Relaxed structures from a DFT study of one He atom in amorphous Nb2O5

They can include metastable forms, forms that only their symmetry keeps from distorting, and reference structures, such as a clean host or a free molecule. Many lattices were held, and may come from another functional. Learned potentials proposed many of the starting structures, and made any amorphous part.

A cell of the film with one added He (1 He, 30 Nb and 75 O atoms), relaxed in r2SCAN+rVV10:
106
Lattice="11.1454 -0.0552 -0.0802 -0.0556 11.7971 -0.0985 -0.0822 -0.0988 11.8725" pbc="T T T"
Nb 3.675 3.134 -0.038
O 1.97 6.666 0.027
O 8.317 10.378 0.092
O 4.611 4.918 0.308
Nb 9.342 8.755 0.689
O 0.255 0.189 0.823
O 2.174 2.292 0.836
Nb 3.633 6.839 0.788
O 5.496 10.503 0.769
O 2.796 11.344 1.149
O 7.553 4.726 1.221
O 9.489 6.906 1.29
O 3.54 8.598 1.352
O 4.882 2.857 1.569
O 0.297 5.175 1.656
Nb 5.882 4.781 1.782
O 7.71 8.601 1.916
O 5.461 6.655 2.04
O 10.272 9.815 2.035
Nb 3.953 10.33 2.131
O 2.919 5.585 2.26
O 9.356 0.806 2.602
O 9.52 3.625 2.641
Nb 9.351 5.561 2.58
Nb 10.729 11.561 2.553
O 7.051 2.056 2.931
O 4.848 0.19 3.017
O 1.321 7.751 3.035
O 1.121 1.077 3.184
Nb 6.647 7.957 3.221
Nb 5.185 1.934 3.348
O 5.213 9.147 3.35
Nb 1.473 5.821 3.428
O 7.744 6.124 3.524
O 5.641 4.202 3.627
O 2.675 10.037 3.582
Nb 8.698 2.431 3.803
O 10.585 6.014 3.823
O 3.434 2.439 4.063
O 1.205 4.052 4.229
Nb 1.639 2.266 4.472
O 10.675 11.271 4.527
Nb 2.155 8.488 4.572
O 7.91 3.691 4.901
O 2.419 6.555 4.893
O 5.662 6.842 4.948
O 7.289 8.713 4.852
O 10.423 2.105 5.001
O 8.216 0.774 5.091
O 5.719 1.646 5.245
Nb 6.468 5.128 5.178
O 3.773 8.744 5.718
O 0.709 8.856 5.691
Nb 5.634 8.731 5.911
Nb 9.977 0.541 5.995
He 9.489 7.522 5.96
O 1.724 1.412 6.163
O 5.932 10.694 6.226
O 5.216 4.37 6.305
Nb 6.654 0.605 6.439
O 7.648 5.601 6.656
O 9.859 10.463 6.916
O 8.399 0.617 7.426
Nb 0.253 9.409 7.454
O 5.958 8.096 7.568
O 10.874 1.038 7.706
O 3.176 3.014 7.79
O 1.679 10.525 7.763
O 5.862 1.339 8.019
Nb 1.844 1.737 8.075
Nb 4.761 4.137 8.196
Nb 8.089 5.361 8.446
O 6.555 3.994 8.546
O 0.546 7.91 8.471
O 0.771 3.269 8.578
O 4.348 5.822 8.639
O 9.278 6.765 8.563
O 3.336 0.564 8.66
Nb 9.173 11.285 8.777
O 9.214 3.813 8.884
O 3.728 8.672 8.968
O 10.34 9.771 9.209
Nb 3.1 10.376 9.174
O 7.597 10.679 9.275
Nb 10.47 2.569 9.54
Nb 5.366 7.5 9.474
O 6.855 6.331 9.556
Nb 5.115 1.113 9.779
O 4.854 10.951 9.812
O 9.525 0.942 10.027
O 4.627 3.028 10.044
Nb 10.371 7.785 9.961
O 1.152 1.259 10.055
O 6.202 8.865 10.418
O 10.811 5.975 10.516
O 2.073 10.565 10.635
O 8.702 8.015 10.791
O 6.511 0.753 10.942
O 2.264 4.124 11.054
O 4.452 7.055 11.053
O 10.793 3.321 11.185
Nb 6.555 10.567 11.218
O 3.729 1.147 11.255
O 10.975 8.506 11.61
Nb 0.689 5.011 11.746
Nb 1.703 0.521 11.8

A cell of the film with one added He (1 He, 30 Nb and 75 O atoms), relaxed in r2SCAN+rVV10:
106
Lattice="11.1454 -0.0552 -0.0802 -0.0556 11.7971 -0.0985 -0.0822 -0.0988 11.8725" pbc="T T T"
Nb 3.675 3.134 -0.034
O 1.965 6.659 0.007
O 8.307 10.373 0.106
O 4.604 4.918 0.318
Nb 9.332 8.752 0.695
O 0.247 0.207 0.815
O 2.172 2.295 0.836
Nb 3.622 6.838 0.782
O 5.481 10.495 0.779
O 7.544 4.723 1.227
O 2.781 11.343 1.152
O 9.479 6.904 1.3
O 3.518 8.593 1.356
O 4.879 2.857 1.576
O 0.288 5.17 1.648
Nb 5.873 4.784 1.793
O 7.714 8.605 1.94
O 5.45 6.658 2.044
O 10.283 9.827 2.011
Nb 3.931 10.327 2.138
O 2.901 5.591 2.253
Nb 10.73 11.566 2.549
O 9.351 0.801 2.603
O 9.511 3.61 2.628
Nb 9.332 5.546 2.576
O 7.045 2.045 2.939
O 4.829 0.186 3.023
O 1.278 7.747 3.057
O 1.125 1.076 3.182
Nb 6.631 7.957 3.228
Nb 5.18 1.929 3.351
Nb 1.455 5.818 3.424
O 5.2 9.148 3.351
O 7.727 6.12 3.521
O 5.634 4.198 3.635
O 2.654 10.023 3.587
Nb 8.696 2.425 3.805
O 10.566 5.975 3.826
O 3.431 2.444 4.065
O 1.201 4.049 4.231
He 9.743 8.506 4.193
Nb 1.638 2.265 4.472
O 10.672 11.263 4.524
Nb 2.139 8.475 4.585
O 7.912 3.693 4.897
O 2.419 6.547 4.884
O 7.267 8.711 4.866
O 10.421 2.095 4.999
O 5.649 6.839 4.951
O 8.211 0.769 5.095
Nb 6.468 5.131 5.18
O 5.712 1.643 5.25
O 3.757 8.74 5.724
O 0.709 8.824 5.734
Nb 5.62 8.733 5.919
Nb 9.973 0.53 5.996
O 1.735 1.411 6.162
O 5.913 10.697 6.238
O 5.229 4.365 6.315
Nb 6.647 0.605 6.444
O 7.661 5.619 6.642
O 9.87 10.459 6.925
O 8.396 0.602 7.426
Nb 0.266 9.414 7.487
O 5.953 8.097 7.573
O 10.872 1.047 7.697
O 3.199 3.005 7.799
O 1.687 10.543 7.767
O 5.873 1.35 8.028
Nb 1.862 1.736 8.071
Nb 4.787 4.133 8.211
Nb 8.117 5.391 8.429
O 9.304 6.797 8.534
O 0.592 7.93 8.523
O 0.788 3.27 8.565
O 6.582 4.013 8.55
O 3.353 0.56 8.662
O 4.366 5.817 8.652
Nb 9.169 11.284 8.784
O 9.237 3.834 8.858
O 3.736 8.674 8.975
O 10.34 9.774 9.222
Nb 3.106 10.378 9.18
O 7.596 10.679 9.29
Nb 10.475 2.572 9.512
O 6.88 6.352 9.54
Nb 5.374 7.501 9.479
Nb 5.121 1.113 9.786
O 4.858 10.95 9.824
O 9.523 0.953 10.016
O 1.158 1.256 10.045
Nb 10.389 7.783 9.979
O 4.649 3.03 10.055
O 6.205 8.864 10.429
O 10.791 5.962 10.519
O 2.074 10.566 10.638
O 8.71 8.019 10.796
O 6.511 0.752 10.957
O 2.268 4.12 11.049
O 4.461 7.053 11.06
O 10.799 3.314 11.164
Nb 6.545 10.566 11.233
O 3.728 1.149 11.255
O 10.98 8.498 11.625
Nb 0.685 5 11.74
Nb 1.699 0.526 11.795

A cell of the film with one added He (1 He, 30 Nb and 75 O atoms), relaxed in r2SCAN+rVV10:
106
Lattice="11.1454 -0.0552 -0.0802 -0.0556 11.7971 -0.0985 -0.0822 -0.0988 11.8725" pbc="T T T"
Nb 3.673 3.129 -0.023
O 1.964 6.658 0.014
O 8.316 10.372 0.137
O 4.602 4.912 0.331
Nb 9.323 8.735 0.717
O 0.25 0.172 0.827
O 2.167 2.285 0.846
Nb 3.624 6.839 0.787
O 5.489 10.509 0.806
O 2.79 11.343 1.165
O 7.529 4.705 1.263
O 9.456 6.882 1.323
O 3.527 8.597 1.353
O 4.869 2.854 1.595
O 0.288 5.181 1.657
Nb 5.855 4.782 1.82
O 7.69 8.605 1.93
O 5.433 6.658 2.058
O 10.277 9.786 2.055
Nb 3.932 10.324 2.16
O 2.895 5.586 2.257
O 9.346 0.773 2.597
O 9.554 3.576 2.554
Nb 9.315 5.514 2.587
Nb 10.727 11.534 2.56
O 7.046 2.038 2.951
O 4.831 0.177 3.053
O 1.266 7.733 3.058
O 1.124 1.036 3.197
Nb 6.632 7.959 3.238
Nb 5.181 1.926 3.366
Nb 1.446 5.803 3.424
O 5.181 9.134 3.383
O 7.705 6.143 3.52
O 2.638 10.01 3.593
O 5.619 4.194 3.66
Nb 8.728 2.424 3.761
O 10.545 5.954 3.836
O 3.419 2.424 4.072
O 1.194 4.03 4.219
Nb 1.626 2.246 4.476
O 10.65 11.243 4.535
Nb 2.121 8.459 4.588
O 7.98 3.781 4.769
O 2.406 6.534 4.887
O 7.27 8.722 4.865
O 10.42 2.075 4.984
O 5.659 6.834 4.979
O 8.2 0.821 5.115
Nb 6.499 5.136 5.181
O 5.711 1.665 5.264
O 3.74 8.721 5.733
O 0.683 8.794 5.733
Nb 5.603 8.733 5.915
Nb 9.958 0.512 6.006
O 1.734 1.419 6.179
O 5.87 10.703 6.212
O 5.29 4.337 6.339
Nb 6.631 0.596 6.445
O 7.686 5.574 6.667
O 9.909 10.44 6.948
He 7.974 2.844 6.975
O 8.375 0.473 7.417
Nb 0.29 9.386 7.498
O 5.948 8.126 7.578
O 10.844 1.063 7.69
O 3.195 3.022 7.82
O 1.706 10.525 7.76
O 5.888 1.352 8.039
Nb 1.863 1.755 8.083
Nb 4.801 4.148 8.222
Nb 8.13 5.414 8.467
O 9.313 6.822 8.542
O 0.775 3.274 8.584
O 6.578 4.051 8.633
O 4.378 5.838 8.636
O 0.616 7.913 8.554
O 3.353 0.57 8.671
Nb 9.185 11.256 8.803
O 9.241 3.861 8.929
O 3.736 8.684 8.981
O 10.371 9.761 9.243
Nb 3.113 10.39 9.187
O 7.623 10.645 9.337
Nb 10.474 2.572 9.547
Nb 5.369 7.521 9.487
O 6.888 6.393 9.55
Nb 5.127 1.117 9.799
O 4.867 10.956 9.832
O 9.513 0.952 10.014
Nb 10.409 7.782 10.005
O 1.151 1.254 10.055
O 4.641 3.027 10.066
O 10.783 5.949 10.531
O 6.188 8.869 10.469
O 2.077 10.568 10.645
O 8.72 8.019 10.812
O 6.518 0.755 10.969
O 2.267 4.114 11.06
O 4.45 7.037 11.055
O 10.808 3.299 11.202
O 3.73 1.145 11.267
Nb 6.555 10.571 11.261
O 10.984 8.484 11.657
Nb 1.699 0.517 11.809
Nb 0.687 4.998 11.752

A cell of the film with one added He (1 He, 30 Nb and 75 O atoms), relaxed in r2SCAN+rVV10:
106
Lattice="11.1454 -0.0552 -0.0802 -0.0556 11.7971 -0.0985 -0.0822 -0.0988 11.8725" pbc="T T T"
O 1.965 6.665 -0.025
O 8.308 10.379 0.06
O 4.602 4.919 0.279
He 8.523 2.199 0.382
Nb 3.623 6.841 0.746
Nb 9.331 8.76 0.658
O 5.484 10.496 0.739
O 0.245 0.193 0.785
O 2.169 2.29 0.799
O 2.786 11.343 1.109
O 7.543 4.739 1.191
O 9.478 6.91 1.256
O 3.526 8.597 1.32
O 4.88 2.856 1.533
O 0.286 5.176 1.613
Nb 5.871 4.788 1.753
O 7.7 8.605 1.884
O 5.448 6.659 2.01
O 10.264 9.816 2.004
Nb 3.933 10.329 2.102
O 2.903 5.592 2.219
Nb 9.332 5.563 2.543
Nb 10.727 11.561 2.519
O 9.354 0.804 2.578
O 9.51 3.628 2.609
O 7.047 2.053 2.901
O 4.833 0.189 2.982
O 1.298 7.754 3.002
O 1.122 1.075 3.146
Nb 6.634 7.962 3.189
Nb 5.181 1.932 3.311
O 5.202 9.153 3.326
Nb 1.456 5.823 3.386
O 7.727 6.125 3.489
O 2.652 10.033 3.547
O 5.633 4.201 3.595
Nb 8.694 2.434 3.775
O 10.569 6.012 3.786
O 3.429 2.449 4.019
O 1.195 4.054 4.188
Nb 1.637 2.269 4.43
Nb 2.128 8.484 4.542
O 10.678 11.269 4.495
O 7.28 8.707 4.822
O 7.902 3.692 4.871
O 2.404 6.556 4.853
O 5.644 6.844 4.912
O 10.419 2.102 4.964
O 8.21 0.774 5.057
Nb 6.46 5.134 5.143
O 5.71 1.645 5.209
O 3.75 8.747 5.681
O 0.673 8.825 5.667
Nb 5.614 8.736 5.869
Nb 9.972 0.537 5.96
O 1.735 1.42 6.121
O 5.919 10.698 6.189
O 5.22 4.37 6.277
Nb 6.646 0.608 6.404
O 7.654 5.624 6.603
O 9.857 10.465 6.885
O 8.393 0.615 7.39
Nb 0.251 9.406 7.43
O 5.935 8.104 7.527
O 10.876 1.049 7.658
O 1.68 10.523 7.713
O 3.195 3.005 7.765
O 5.86 1.349 7.985
Nb 1.854 1.739 8.033
Nb 4.782 4.132 8.173
Nb 8.11 5.389 8.388
O 0.784 3.274 8.528
O 6.579 4.01 8.509
O 9.296 6.797 8.498
O 0.574 7.925 8.467
O 3.337 0.554 8.618
O 4.357 5.814 8.616
Nb 9.162 11.284 8.742
O 9.232 3.835 8.822
O 3.72 8.665 8.939
Nb 3.091 10.37 9.136
O 10.334 9.773 9.175
O 7.588 10.678 9.243
Nb 5.365 7.501 9.435
Nb 10.473 2.576 9.477
O 6.872 6.353 9.494
Nb 5.106 1.107 9.741
O 4.843 10.944 9.78
Nb 10.377 7.791 9.937
O 9.522 0.953 9.973
O 1.151 1.26 10.011
O 4.647 3.028 10.019
O 6.199 8.863 10.384
O 10.794 5.974 10.483
O 2.06 10.567 10.594
O 8.703 8.016 10.757
O 6.498 0.744 10.906
O 2.264 4.123 11.017
O 4.46 7.053 11.022
O 10.796 3.322 11.127
O 3.717 1.148 11.211
Nb 6.541 10.563 11.189
O 10.972 8.515 11.584
Nb 0.682 5.007 11.704
Nb 1.693 0.523 11.758
Nb 3.59 3.035 11.8

A cell of the film with one added He (1 He, 30 Nb and 75 O atoms), relaxed in r2SCAN+rVV10:
106
Lattice="11.7653 0.346 0.4624 0.3379 11.7713 0.1932 0.4582 0.1955 11.7374" pbc="T T T"
O 2.014 7.25 0.268
O 4.155 9.043 0.538
O 4.384 5.957 0.876
O 6.861 7.866 0.896
Nb 3.659 10.768 0.964
O 4.151 2.127 1.093
O 2.577 4.084 1.183
O 8.591 5.148 1.19
Nb 3.324 7.571 1.552
Nb 4.388 4.092 1.747
O 8.665 0.843 1.805
O 2.122 0.301 1.933
O 11.382 7.343 1.98
O 11.713 11.967 1.969
Nb 2.21 2.2 2.087
O 8.886 7.63 2.098
O 2.351 9.47 2.195
O 4.811 11.002 2.452
O 7.134 3.382 2.728
Nb 0.873 10.507 2.739
O 4.995 7.7 2.78
Nb 7.079 8.178 2.803
O 7.164 10.01 2.781
O 0.567 2.504 2.878
O 2.244 7.028 3.001
Nb 8.32 4.852 3.065
Nb 8.24 1.805 3.241
O 3.435 2.858 3.248
O 9.619 3.185 3.275
O 4.73 5.043 3.343
O 11.199 9.638 3.38
O 6.364 1.056 3.522
O 7.076 6.183 3.481
Nb 10.358 7.906 3.515
O 10.017 5.677 3.705
Nb 6.069 11.169 3.935
O 0.997 4.958 4.179
Nb 11.227 4.15 4.302
O 8.665 8.347 4.403
O 1.054 11.16 4.421
Nb 5.072 6.522 4.515
O 8.736 0.722 4.682
Nb 1.482 6.671 4.781
O 6.164 8.249 4.769
O 11.371 7.486 5.006
O 8.123 4.297 5.1
O 3.426 6.824 5.234
O 4.611 11.397 5.186
O 7.28 10.567 5.385
O 1.401 8.643 5.497
O 10.873 3.6 5.87
O 5.832 5.695 6.01
Nb 7.585 8.553 6.223
Nb 0.776 10.189 6.239
O 10.757 10.815 6.495
Nb 7.546 4.981 6.642
Nb 8.814 11.548 6.55
O 1.301 6.058 6.665
O 8.215 6.778 6.671
O 2.226 11.47 6.83
Nb 4.032 11.753 6.917
O 6.367 3.258 7.062
O 9.369 1.287 7.23
O 8.641 9.693 7.245
O 7.06 0.578 7.299
O 4.025 1.687 7.394
O 6.147 8.422 7.444
O 3.631 4.521 7.628
O 3.579 7.271 7.944
O 8.552 4.023 7.959
O 4.734 10.48 7.997
He 12.031 2.485 8.135
O 0.796 9.692 8.12
Nb 7.997 2.194 8.162
Nb 4.807 3.257 8.207
Nb 2.21 5.878 8.242
Nb 4.66 8.54 8.685
O 1.552 4.198 9.143
O 5.837 4.902 9.091
O 6.269 2.196 9.372
O 1.247 6.86 9.475
O 3.195 9.366 9.647
O 8.809 1.862 9.785
Nb 1.467 10.049 9.857
O 0.879 11.888 9.874
O 3.98 2.91 10.038
O 5.403 7.643 10.12
O 3.573 5.483 10.348
Nb 5.74 5.781 10.668
Nb 2.39 4.131 10.777
O 7.602 6.198 10.752
Nb 5.534 1.93 11.163
O 10.446 7.374 11.304
O 9.735 11.161 11.342
Nb 0.715 0.843 11.445
O 5.021 12.001 11.366
Nb 9.102 1.041 11.504
O 0.929 5.16 11.536
O 12.292 9.371 11.479
O 2.411 11.076 11.586
O 10.819 1.999 11.681
O 1.876 2.337 11.736
O 7.161 1.398 11.815
O 5.925 4.086 11.784
Nb 12.386 7.375 11.909
Nb 8.802 6.969 12.024

A cell of the film with one added He (1 He, 30 Nb and 75 O atoms), relaxed in r2SCAN+rVV10:
106
Lattice="11.7653 0.346 0.4624 0.3379 11.7713 0.1932 0.4582 0.1955 11.7374" pbc="T T T"
O 2.014 7.25 0.267
O 4.154 9.043 0.537
O 4.383 5.956 0.874
O 6.862 7.865 0.897
Nb 3.658 10.768 0.964
O 4.151 2.126 1.093
O 2.576 4.083 1.183
O 8.592 5.145 1.192
Nb 3.325 7.571 1.551
Nb 4.386 4.092 1.746
O 8.666 0.843 1.807
O 2.122 0.301 1.931
O 11.383 7.343 1.981
O 11.714 11.965 1.965
Nb 2.209 2.2 2.087
O 8.885 7.625 2.101
O 2.349 9.47 2.192
O 4.81 11 2.451
O 7.136 3.382 2.73
Nb 0.871 10.506 2.737
O 4.995 7.699 2.779
Nb 7.079 8.176 2.804
O 7.164 10.009 2.782
O 0.567 2.503 2.883
O 2.244 7.028 3
Nb 8.322 4.851 3.068
Nb 8.24 1.805 3.243
O 3.434 2.858 3.248
O 9.62 3.183 3.282
O 4.729 5.042 3.343
O 11.198 9.636 3.38
O 6.363 1.055 3.521
O 7.077 6.181 3.484
Nb 10.358 7.903 3.516
O 10.018 5.675 3.711
Nb 6.068 11.167 3.935
O 0.996 4.959 4.179
Nb 11.228 4.146 4.311
O 8.665 8.347 4.404
O 1.052 11.16 4.419
Nb 5.071 6.521 4.514
O 8.733 0.721 4.685
Nb 1.482 6.672 4.78
O 6.163 8.248 4.769
O 11.371 7.486 5.01
O 8.123 4.294 5.103
O 3.426 6.827 5.232
O 4.609 11.395 5.186
O 7.278 10.566 5.386
O 1.401 8.645 5.496
O 10.886 3.597 5.883
O 5.827 5.691 6.01
Nb 7.584 8.553 6.223
Nb 0.775 10.19 6.237
O 10.756 10.814 6.494
Nb 7.541 4.979 6.643
Nb 8.813 11.546 6.553
O 1.306 6.058 6.663
O 8.208 6.776 6.667
O 2.224 11.473 6.829
Nb 4.031 11.752 6.916
O 6.366 3.254 7.062
O 9.369 1.286 7.232
O 8.642 9.691 7.246
O 7.06 0.575 7.304
O 4.026 1.684 7.395
O 6.145 8.423 7.444
O 3.632 4.519 7.629
O 3.579 7.269 7.943
O 8.549 4.024 7.961
O 4.73 10.479 7.997
O 0.794 9.693 8.119
Nb 7.998 2.194 8.163
Nb 4.807 3.254 8.209
Nb 2.212 5.877 8.242
He 10.412 6.385 8.505
Nb 4.659 8.539 8.685
O 1.551 4.193 9.14
O 5.837 4.902 9.089
O 6.269 2.196 9.374
O 1.247 6.857 9.475
O 3.192 9.364 9.646
O 8.809 1.862 9.787
Nb 1.466 10.051 9.854
O 0.881 11.893 9.869
O 3.98 2.909 10.039
O 5.403 7.642 10.12
O 3.572 5.481 10.346
Nb 5.74 5.78 10.667
Nb 2.388 4.13 10.775
O 7.603 6.196 10.752
Nb 5.535 1.929 11.165
O 10.446 7.376 11.308
O 9.737 11.162 11.342
Nb 0.715 0.844 11.442
O 5.022 12 11.366
Nb 9.102 1.041 11.506
O 0.928 5.16 11.534
O 12.293 9.371 11.477
O 2.411 11.077 11.582
O 10.819 2 11.682
O 1.875 2.337 11.736
O 7.161 1.397 11.818
O 5.925 4.085 11.784
Nb 12.387 7.376 11.909
Nb 8.802 6.966 12.026

A cell of the film with one added He (1 He, 30 Nb and 75 O atoms), relaxed in r2SCAN+rVV10:
106
Lattice="11.7653 0.346 0.4624 0.3379 11.7713 0.1932 0.4582 0.1955 11.7374" pbc="T T T"
O 2.014 7.251 0.265
O 4.156 9.043 0.536
O 4.383 5.957 0.873
O 6.863 7.865 0.895
Nb 3.66 10.768 0.963
O 4.151 2.127 1.09
O 2.576 4.084 1.18
O 8.595 5.147 1.19
Nb 3.325 7.571 1.55
Nb 4.387 4.092 1.744
O 8.667 0.843 1.803
O 2.123 0.301 1.93
O 11.384 7.341 1.978
O 11.715 11.967 1.964
Nb 2.21 2.2 2.085
O 8.887 7.627 2.098
O 2.351 9.47 2.191
O 4.813 11.002 2.449
O 7.14 3.381 2.727
Nb 0.872 10.507 2.735
O 4.996 7.699 2.778
Nb 7.081 8.177 2.803
O 7.166 10.009 2.78
O 0.569 2.503 2.88
O 2.246 7.028 2.998
Nb 8.325 4.851 3.065
Nb 8.243 1.804 3.24
O 3.435 2.859 3.246
O 9.623 3.183 3.278
O 4.731 5.042 3.34
O 11.199 9.636 3.376
O 6.366 1.056 3.52
O 7.079 6.181 3.48
Nb 10.36 7.904 3.513
O 10.02 5.675 3.709
Nb 6.07 11.168 3.933
O 0.997 4.959 4.177
Nb 11.23 4.146 4.309
O 8.667 8.345 4.403
O 1.052 11.161 4.417
Nb 5.073 6.521 4.512
O 8.738 0.72 4.682
Nb 1.483 6.671 4.779
O 6.166 8.247 4.767
O 11.373 7.487 5.006
O 8.127 4.297 5.101
O 3.428 6.823 5.231
O 4.611 11.397 5.183
O 7.28 10.565 5.383
O 1.404 8.645 5.493
O 10.888 3.593 5.879
O 5.833 5.694 6.008
Nb 7.586 8.552 6.222
Nb 0.777 10.19 6.235
O 10.758 10.812 6.491
Nb 8.815 11.546 6.549
Nb 7.546 4.98 6.641
O 1.302 6.059 6.662
O 8.215 6.777 6.672
O 2.225 11.474 6.825
Nb 4.032 11.753 6.913
O 6.368 3.256 7.06
O 9.371 1.283 7.232
O 8.642 9.692 7.244
O 7.06 0.577 7.297
O 4.027 1.686 7.392
O 6.146 8.422 7.441
O 3.634 4.521 7.625
O 3.578 7.27 7.942
O 8.552 4.021 7.956
O 4.731 10.479 7.993
O 0.799 9.693 8.116
Nb 7.997 2.192 8.16
Nb 4.808 3.256 8.206
Nb 2.211 5.876 8.239
Nb 4.66 8.539 8.682
O 1.555 4.191 9.137
O 5.838 4.902 9.089
O 6.269 2.195 9.371
O 1.245 6.856 9.471
O 3.195 9.366 9.645
O 8.809 1.864 9.785
Nb 1.469 10.052 9.852
O 0.883 11.893 9.866
O 3.981 2.91 10.037
He 10.358 4.595 10.098
O 5.404 7.643 10.117
O 3.573 5.482 10.344
Nb 5.741 5.781 10.666
Nb 2.389 4.13 10.773
O 7.602 6.196 10.752
Nb 5.535 1.929 11.162
O 10.446 7.381 11.305
O 9.734 11.159 11.339
Nb 0.716 0.844 11.44
O 5.022 12.001 11.364
Nb 9.102 1.039 11.503
O 0.928 5.16 11.53
O 12.295 9.372 11.474
O 2.411 11.078 11.582
O 10.819 1.998 11.679
O 1.876 2.338 11.734
O 7.161 1.397 11.815
O 5.925 4.086 11.782
Nb 12.387 7.377 11.906
Nb 8.803 6.968 12.023

A cell of the film with one added He (1 He, 30 Nb and 75 O atoms), relaxed in r2SCAN+rVV10:
106
Lattice="11.7653 0.346 0.4624 0.3379 11.7713 0.1932 0.4582 0.1955 11.7374" pbc="T T T"
O 2.016 7.249 0.268
O 4.158 9.042 0.538
O 4.385 5.954 0.875
O 6.865 7.866 0.898
Nb 3.661 10.766 0.965
O 4.153 2.125 1.094
O 2.578 4.082 1.182
O 8.594 5.145 1.193
Nb 3.328 7.569 1.551
Nb 4.388 4.09 1.747
O 8.668 0.842 1.808
O 2.125 0.299 1.933
O 11.385 7.342 1.98
O 11.716 11.965 1.966
Nb 2.211 2.198 2.088
O 8.888 7.624 2.101
O 2.352 9.468 2.192
O 4.814 11 2.451
O 7.139 3.381 2.734
Nb 0.873 10.505 2.737
O 4.998 7.697 2.78
Nb 7.081 8.175 2.805
O 7.168 10.008 2.785
O 0.57 2.502 2.883
O 2.248 7.028 3.001
Nb 8.326 4.85 3.07
Nb 8.242 1.803 3.245
O 3.436 2.858 3.248
O 9.623 3.182 3.285
O 4.733 5.041 3.343
O 11.2 9.636 3.379
O 6.365 1.054 3.523
O 7.08 6.181 3.485
Nb 10.361 7.903 3.516
O 10.022 5.674 3.711
Nb 6.07 11.166 3.936
O 0.999 4.959 4.179
Nb 11.231 4.144 4.312
O 8.668 8.344 4.405
O 1.052 11.159 4.419
Nb 5.075 6.519 4.516
O 8.734 0.719 4.686
Nb 1.485 6.671 4.781
O 6.166 8.247 4.77
O 11.375 7.486 5.008
O 8.129 4.298 5.106
O 3.429 6.823 5.234
O 4.609 11.395 5.184
O 7.279 10.565 5.389
O 1.405 8.645 5.495
O 10.891 3.594 5.884
O 5.834 5.692 6.011
Nb 7.586 8.551 6.226
Nb 0.778 10.19 6.237
O 10.758 10.813 6.497
Nb 7.547 4.98 6.647
Nb 8.815 11.545 6.554
O 1.303 6.058 6.665
O 8.215 6.776 6.675
O 2.222 11.477 6.826
Nb 4.03 11.752 6.913
O 6.371 3.253 7.063
O 9.371 1.288 7.229
O 8.644 9.689 7.246
O 7.064 0.57 7.311
O 4.031 1.683 7.394
O 6.148 8.421 7.446
O 3.635 4.518 7.629
O 3.579 7.269 7.945
O 8.552 4.024 7.966
O 4.726 10.477 7.992
O 0.803 9.692 8.119
Nb 8.001 2.193 8.165
Nb 4.81 3.254 8.209
Nb 2.211 5.874 8.242
Nb 4.66 8.536 8.686
O 1.553 4.19 9.14
O 5.84 4.9 9.09
O 6.272 2.195 9.375
O 1.247 6.855 9.475
O 3.197 9.363 9.651
O 8.812 1.859 9.788
Nb 1.471 10.049 9.855
O 0.884 11.892 9.869
O 3.982 2.907 10.039
He 7.156 10.135 9.965
O 5.4 7.637 10.122
O 3.574 5.479 10.346
Nb 5.741 5.778 10.668
Nb 2.39 4.128 10.775
O 7.603 6.197 10.754
Nb 5.536 1.927 11.165
O 10.447 7.373 11.306
O 9.741 11.16 11.344
Nb 0.717 0.843 11.441
O 5.021 12 11.366
Nb 9.104 1.038 11.508
O 0.931 5.159 11.534
O 12.294 9.37 11.476
O 2.412 11.076 11.585
O 10.821 1.999 11.682
O 1.878 2.335 11.736
O 7.162 1.391 11.817
O 5.927 4.083 11.785
Nb 12.389 7.374 11.909
Nb 8.804 6.966 12.026
